Relaxed structures: P42/mnm RuO2(110) on Fm-3m Ag(100)

2 cells of RuO2(110) on 5 of Ag(100), with [1-10] along [01-3]; the film is strained by +3.8% and +2.1% in the plane and −1.3% along its normal. The learned potential PET-MAD placed the film on the substrate, for up to three pairs of terminations. DFT then relaxed up to 6 Å on each side of the interface, with the rest of the substrate held and the rest of the film rigid, and the same atoms of each slab alone.

The interface (30 Ag, 32 O and 16 Ru atoms), relaxed in r2SCAN+rVV10:
78
Lattice="2.8869 5.7737 0 -5.7737 2.8869 0 0 0 38.4" pbc="T T F"
Ag -1.446 1.445 7.447
Ag -4.333 4.332 7.447
Ag -1.446 4.332 7.447
Ag 1.441 4.332 7.447
Ag -1.446 7.219 7.447
Ag -2.889 2.887 9.455
Ag -0.002 2.887 9.455
Ag -2.889 5.774 9.455
Ag -0.002 5.774 9.455
Ag 2.885 5.774 9.455
Ag -1.443 1.445 11.501
Ag -4.33 4.332 11.501
Ag -1.443 4.332 11.501
Ag 1.444 4.332 11.501
Ag -1.443 7.219 11.501
Ag 0.001 0.009 13.526
Ag -2.888 2.874 13.532
Ag -2.885 5.791 13.532
Ag -0.001 5.768 13.526
Ag 0 2.889 13.577
Ag -1.495 1.409 15.591
Ag -4.297 4.297 15.565
Ag -1.478 4.367 15.565
Ag 1.493 4.368 15.59
Ag -1.444 7.22 15.62
Ag -0.001 2.888 17.318
Ag -2.989 2.781 17.659
Ag -2.787 5.885 17.654
Ag -0.042 0.027 17.757
Ag 0.04 5.751 17.755
O -2.897 4.34 19.258
O -0.01 2.902 19.379
O -2.341 1.843 20.423
O -5.23 3.293 20.392
O -0.565 5.394 20.393
O -3.453 6.843 20.423
Ru -1.453 3.618 20.488
Ru -4.341 5.069 20.488
Ru 1.433 5.786 20.474
Ru -1.454 7.23 20.468
O -0.01 2.899 21.681
O -2.897 4.343 21.663
O 1.432 5.786 22.371
O -1.454 7.229 22.361
O -2.013 2.508 23.567
Ru -0.011 2.899 23.576
O -4.897 3.949 23.566
Ru -2.898 4.342 23.572
O -0.899 4.735 23.567
O -3.783 6.176 23.569
Ru -0.01 6.508 23.553
Ru -2.899 7.95 23.553
O 1.433 5.786 24.763
O -1.454 7.229 24.763
O -0.012 2.898 25.488
O -2.898 4.342 25.488
O -2.344 1.84 26.683
O -5.231 3.284 26.683
Ru -1.454 3.621 26.675
Ru -4.341 5.065 26.675
O -0.564 5.402 26.684
Ru 1.433 5.787 26.696
O -3.451 6.845 26.684
Ru -1.453 7.23 26.696
O -0.011 2.901 27.857
O -2.898 4.344 27.857
O 1.433 5.788 28.619
O -1.454 7.232 28.619
Ru -0.009 2.904 29.718
Ru -2.896 4.347 29.718
O -1.996 2.544 29.859
O -4.883 3.987 29.859
O -0.91 4.709 29.86
O -3.797 6.152 29.86
Ru -0.012 6.515 29.888
Ru -2.899 7.958 29.888
O 1.43 5.793 30.928
O -1.457 7.237 30.928

The strained slab of P42/mnm RuO2(110) alone (32 O and 16 Ru atoms), relaxed in r2SCAN+rVV10:
48
Lattice="2.8869 5.7737 0 -5.7737 2.8869 0 0 0 25.6" pbc="T T F"
O -0.013 2.901 7.011
O -2.9 4.344 7.011
Ru -1.456 3.624 8.043
Ru -4.343 5.067 8.043
O -2.355 1.823 8.1
O -5.242 3.267 8.1
O -0.556 5.423 8.099
O -3.443 6.866 8.099
Ru 1.432 5.788 8.229
Ru -1.455 7.232 8.229
O -0.013 2.901 9.321
O -2.9 4.344 9.321
O 1.43 5.785 10.079
O -1.457 7.229 10.079
O -2.011 2.511 11.235
Ru -0.013 2.898 11.23
O -4.898 3.954 11.235
Ru -2.9 4.342 11.23
O -0.901 4.729 11.235
O -3.788 6.173 11.235
Ru -0.013 6.507 11.253
Ru -2.9 7.951 11.253
O 1.43 5.785 12.438
O -1.457 7.228 12.438
O -0.014 2.897 13.163
O -2.901 4.341 13.163
O -2.347 1.839 14.359
O -5.234 3.283 14.359
Ru -1.456 3.62 14.35
Ru -4.343 5.064 14.35
O -0.567 5.401 14.359
Ru 1.431 5.786 14.372
O -3.453 6.844 14.359
Ru -1.456 7.229 14.372
O -0.014 2.9 15.533
O -2.901 4.343 15.533
O 1.43 5.787 16.294
O -1.457 7.231 16.294
Ru -0.012 2.903 17.394
Ru -2.899 4.346 17.394
O -1.998 2.542 17.534
O -4.885 3.986 17.534
O -0.913 4.708 17.536
O -3.8 6.151 17.536
Ru -0.015 6.514 17.564
Ru -2.902 7.957 17.564
O 1.427 5.792 18.604
O -1.46 7.235 18.604
